Relaxed structures: Fm-3m BaTe(100) on Fm-3m SrO(100)

5 cells of BaTe(100) on 9 of SrO(100), with [031] along [011]; the film is strained by −1.6% and −1.6% in the plane and +0.6% along its normal. The learned potential PET-MAD placed the film on the substrate, for up to three pairs of terminations. DFT then relaxed up to 6 Å on each side of the interface, with the rest of the substrate held and the rest of the film rigid, and the same atoms of each slab alone.

The interface (30 Ba, 63 O, 63 Sr and 30 Te atoms), relaxed in r2SCAN+rVV10:
186
Lattice="10.9224 0 0 0 10.9224 0 0 0 50.4" pbc="T T F"
Sr 0 0 6.979
Sr 3.64 0 6.979
Sr 7.281 0 6.979
O 1.819 1.816 7.05
O 5.46 1.816 7.05
O 9.101 1.816 7.05
Sr 0 3.641 6.979
Sr 3.64 3.641 6.979
Sr 7.281 3.641 6.979
O 1.819 5.457 7.05
O 5.46 5.457 7.05
O 9.101 5.457 7.05
Sr 0 7.282 6.979
Sr 3.64 7.282 6.979
Sr 7.281 7.282 6.979
O 1.819 9.098 7.05
O 5.46 9.098 7.05
O 9.101 9.098 7.05
O 3.639 0.001 9.53
O 7.28 0.001 9.53
O 10.921 0.001 9.53
Sr 1.821 1.822 9.529
Sr 5.462 1.822 9.529
Sr 9.102 1.822 9.529
O 3.639 3.642 9.53
O 7.28 3.642 9.53
O 10.921 3.642 9.53
Sr 1.821 5.463 9.529
Sr 5.462 5.463 9.529
Sr 9.102 5.463 9.529
O 3.639 7.283 9.53
O 7.28 7.283 9.53
O 10.921 7.283 9.53
Sr 1.821 9.104 9.529
Sr 5.462 9.104 9.529
Sr 9.102 9.104 9.529
Sr 0 0 12.11
Sr 3.641 0 12.11
Sr 7.282 0 12.11
O 1.82 1.82 12.11
O 5.461 1.82 12.11
O 9.102 1.82 12.11
Sr 0 3.641 12.11
Sr 3.641 3.641 12.11
Sr 7.282 3.641 12.11
O 1.82 5.461 12.11
O 5.461 5.461 12.11
O 9.102 5.461 12.11
Sr 0 7.282 12.11
Sr 3.641 7.282 12.11
Sr 7.282 7.282 12.11
O 1.82 9.102 12.11
O 5.461 9.102 12.11
O 9.102 9.102 12.11
O 0 0 14.685
O 3.641 0 14.685
O 7.282 0 14.685
Sr 1.82 1.82 14.685
Sr 5.461 1.82 14.685
Sr 9.102 1.82 14.685
O 0 3.641 14.685
O 3.641 3.641 14.685
O 7.282 3.641 14.685
Sr 1.82 5.461 14.685
Sr 5.461 5.461 14.685
Sr 9.102 5.461 14.685
O 0 7.282 14.685
O 3.641 7.282 14.685
O 7.282 7.282 14.685
Sr 1.82 9.102 14.685
Sr 5.461 9.102 14.685
Sr 9.102 9.102 14.685
Sr 0 0 17.259
Sr 3.641 0 17.259
Sr 7.282 0 17.259
O 1.82 1.82 17.259
O 5.461 1.82 17.259
O 9.102 1.82 17.259
Sr 0 3.641 17.259
Sr 3.641 3.641 17.259
Sr 7.282 3.641 17.259
O 1.82 5.461 17.259
O 5.461 5.461 17.259
O 9.102 5.461 17.259
Sr 0 7.282 17.259
Sr 3.641 7.282 17.259
Sr 7.282 7.282 17.259
O 1.82 9.102 17.259
O 5.461 9.102 17.259
O 9.102 9.102 17.259
O 0.031 0.019 19.839
Sr 5.447 1.807 19.808
Sr 9.123 1.812 19.845
O 7.298 3.612 19.833
O 3.623 3.672 19.841
Sr 9.098 5.441 19.843
Sr 1.799 5.465 19.85
Sr 5.475 5.474 19.81
O 10.893 7.267 19.836
Sr 1.833 9.09 19.804
Sr 5.462 9.099 19.83
Sr 9.088 9.118 19.814
Sr 1.829 1.843 19.852
O 0.004 3.638 19.861
O 3.674 7.292 19.867
O 7.27 7.318 19.867
O 3.656 10.889 19.867
O 7.245 10.905 19.867
O 5.386 1.831 22.22
O 5.544 5.451 22.226
O 1.813 9.028 22.21
O 9.115 9.187 22.237
Sr 7.251 3.576 22.317
Sr 3.685 3.706 22.341
O 9.041 5.412 22.345
Sr 10.859 7.324 22.325
Sr 0.067 10.89 22.334
Sr 3.602 0.019 22.431
Sr 7.301 0.043 22.439
O 9.141 1.751 22.351
O 1.898 1.867 22.381
O 1.762 5.531 22.371
Sr 3.607 7.237 22.432
Sr 7.329 7.248 22.44
Sr 10.917 3.64 22.507
O 5.451 9.086 22.883
Ba 5.418 9.031 25.472
Te 2.068 10.1 25.745
Te 6.497 1.431 25.764
Te 4.313 5.679 25.754
Te 8.742 7.916 25.772
Ba 9.705 0.317 25.919
Ba 3.152 2.392 25.889
Te 10.854 3.547 25.947
Ba 7.632 4.714 25.935
Ba 1.105 6.761 25.907
Te 9.775 0.271 29.345
Ba 6.482 1.341 29.305
Te 3.217 2.461 29.333
Ba 4.316 5.756 29.302
Te 1.028 6.828 29.34
Ba 8.656 7.928 29.309
Te 5.402 9.01 29.28
Ba 2.149 10.094 29.299
Ba 10.864 3.549 29.389
Te 7.583 4.637 29.351
Ba 9.77 0.272 32.849
Te 6.493 1.364 32.849
Ba 3.216 2.457 32.849
Te 10.862 3.549 32.849
Ba 7.585 4.641 32.849
Te 4.309 5.733 32.849
Ba 1.032 6.826 32.849
Te 8.678 7.918 32.849
Ba 5.401 9.01 32.849
Te 2.124 10.102 32.849
Te 9.77 0.272 36.381
Ba 6.493 1.364 36.381
Te 3.216 2.457 36.381
Ba 10.862 3.549 36.381
Te 7.585 4.641 36.381
Ba 4.309 5.733 36.381
Te 1.032 6.826 36.381
Ba 8.678 7.918 36.381
Te 5.401 9.01 36.381
Ba 2.124 10.102 36.381
Ba 9.774 0.273 39.913
Te 6.498 1.365 39.892
Ba 3.221 2.457 39.913
Te 10.867 3.55 39.892
Ba 7.59 4.642 39.913
Te 4.313 5.734 39.892
Ba 1.036 6.826 39.913
Te 8.682 7.919 39.892
Ba 5.405 9.011 39.913
Te 2.129 10.103 39.892
Ba 6.498 1.362 43.327
Ba 10.867 3.546 43.327
Ba 4.314 5.731 43.327
Ba 8.683 7.915 43.327
Ba 2.13 10.1 43.327
Te 9.777 0.27 43.411
Te 3.223 2.455 43.411
Te 7.592 4.639 43.411
Te 1.039 6.824 43.411
Te 5.408 9.008 43.411

The strained slab of Fm-3m BaTe(100) alone (30 Ba and 30 Te atoms), relaxed in r2SCAN+rVV10:
60
Lattice="10.9224 0 0 0 10.9224 0 0 0 30.72" pbc="T T F"
Ba 9.769 0.268 6.648
Te 6.494 1.361 6.564
Ba 3.216 2.452 6.646
Te 10.864 3.546 6.563
Ba 7.585 4.637 6.648
Te 4.31 5.73 6.562
Ba 1.031 6.822 6.646
Te 8.678 7.915 6.563
Ba 5.4 9.005 6.648
Te 2.125 10.097 6.564
Te 9.766 0.269 10.084
Ba 6.488 1.362 10.062
Te 3.212 2.454 10.083
Ba 10.857 3.545 10.059
Te 7.58 4.638 10.082
Ba 4.303 5.729 10.06
Te 1.029 6.823 10.083
Ba 8.674 7.914 10.061
Te 5.397 9.007 10.084
Ba 2.12 10.098 10.062
Ba 9.763 0.27 13.596
Te 6.487 1.362 13.596
Ba 3.21 2.454 13.596
Te 10.856 3.547 13.596
Ba 7.579 4.639 13.596
Te 4.302 5.731 13.596
Ba 1.026 6.823 13.596
Te 8.671 7.916 13.596
Ba 5.394 9.008 13.596
Te 2.118 10.1 13.596
Te 9.763 0.27 17.127
Ba 6.487 1.362 17.127
Te 3.21 2.454 17.127
Ba 10.856 3.547 17.127
Te 7.579 4.639 17.127
Ba 4.302 5.731 17.127
Te 1.026 6.823 17.127
Ba 8.671 7.916 17.127
Te 5.394 9.008 17.127
Ba 2.118 10.1 17.127
Te 6.491 1.363 20.639
Te 10.86 3.547 20.639
Te 4.307 5.732 20.639
Te 8.676 7.916 20.639
Te 2.123 10.101 20.639
Ba 9.768 0.271 20.66
Ba 3.214 2.455 20.66
Ba 7.583 4.64 20.66
Ba 1.03 6.824 20.66
Ba 5.399 9.008 20.66
Ba 6.492 1.36 24.073
Ba 10.861 3.544 24.073
Ba 4.308 5.729 24.073
Ba 8.677 7.913 24.073
Ba 2.123 10.098 24.073
Te 9.771 0.268 24.158
Te 3.217 2.453 24.158
Te 7.586 4.637 24.158
Te 1.033 6.822 24.158
Te 5.402 9.006 24.158
